Relaxed crystal structures

Tl2OsBr6 (I4/mmm), relaxed in r2SCAN+rVV10:
{"group": "I4/mmm", "cell": {"a": 7.387, "c": 9.665}, "sites": [["Tl", "4d", 0, 0.5, 0.25], ["Os", "2a", 0, 0, 0], ["Br", "4e", 0, 0, 0.2534], ["Br", "8h", 0.239, 0.239, 0]]}

Cs2TaBr6 (I4/mmm), relaxed in r2SCAN+rVV10:
{"group": "I4/mmm", "cell": {"a": 7.716, "c": 10.283}, "sites": [["Cs", "4d", 0, 0.5, 0.25], ["Ta", "2a", 0, 0, 0], ["Br", "4e", 0, 0, 0.2467], ["Br", "8h", 0.2377, 0.2377, 0]]}

Cs2UBr6 (I4/mmm), relaxed in r2SCAN+rVV10:
{"group": "I4/mmm", "cell": {"a": 7.795, "c": 10.941}, "sites": [["Cs", "4d", 0, 0.5, 0.25], ["U", "2a", 0, 0, 0], ["Br", "4e", 0, 0, 0.2519], ["Br", "8h", 0.2518, 0.2518, 0]]}

Rb2ThBr6 (I4/m), relaxed in r2SCAN+rVV10:
{"group": "I4/m", "cell": {"a": 7.61, "c": 11.4}, "sites": [["Rb", "4d", 0, 0.5, 0.25], ["Th", "2a", 0, 0, 0], ["Br", "4e", 0, 0, 0.2498], ["Br", "8h", 0.3134, 0.1993, 0]]}

Cs2ThBr6 (Fm-3m), relaxed in r2SCAN+rVV10:
{"group": "Fm-3m", "cell": {"a": 11.111}, "sites": [["Cs", "8c", 0.25, 0.25, 0.25], ["Th", "4a", 0, 0, 0], ["Br", "24e", 0.2548, 0, 0]]}

Ba2CaBr6 (I4/m), relaxed in r2SCAN+rVV10:
{"group": "I4/m", "cell": {"a": 7.417, "c": 10.768}, "sites": [["Ba", "4d", 0, 0.5, 0.25], ["Ca", "2a", 0, 0, 0], ["Br", "4e", 0, 0, 0.2591], ["Br", "8h", 0.328, 0.1875, 0]]}

Ra2CaBr6 (I4/m), relaxed in r2SCAN+rVV10:
{"group": "I4/m", "cell": {"a": 7.466, "c": 10.943}, "sites": [["Ra", "4d", 0, 0.5, 0.25], ["Ca", "2a", 0, 0, 0], ["Br", "4e", 0, 0, 0.2567], ["Br", "8h", 0.321, 0.1948, 0]]}

BaCa2Br6 (I-42m), relaxed in r2SCAN+rVV10:
{"group": "I-42m", "cell": {"a": 7.633, "c": 11.41}, "sites": [["Ba", "2a", 0, 0, 0], ["Ca", "4d", 0, 0.5, 0.25], ["Br", "4c", 0, 0.5, 0], ["Br", "8i", 0.1705, 0.1705, 0.2366]]}

Rb2ThBr6 (I4/m), relaxed in r2SCAN:
{"group": "I4/m", "cell": {"a": 7.773, "c": 11.568}, "sites": [["Rb", "4d", 0, 0.5, 0.25], ["Th", "2a", 0, 0, 0], ["Br", "4e", 0, 0, 0.2465], ["Br", "8h", 0.3104, 0.1919, 0]]}
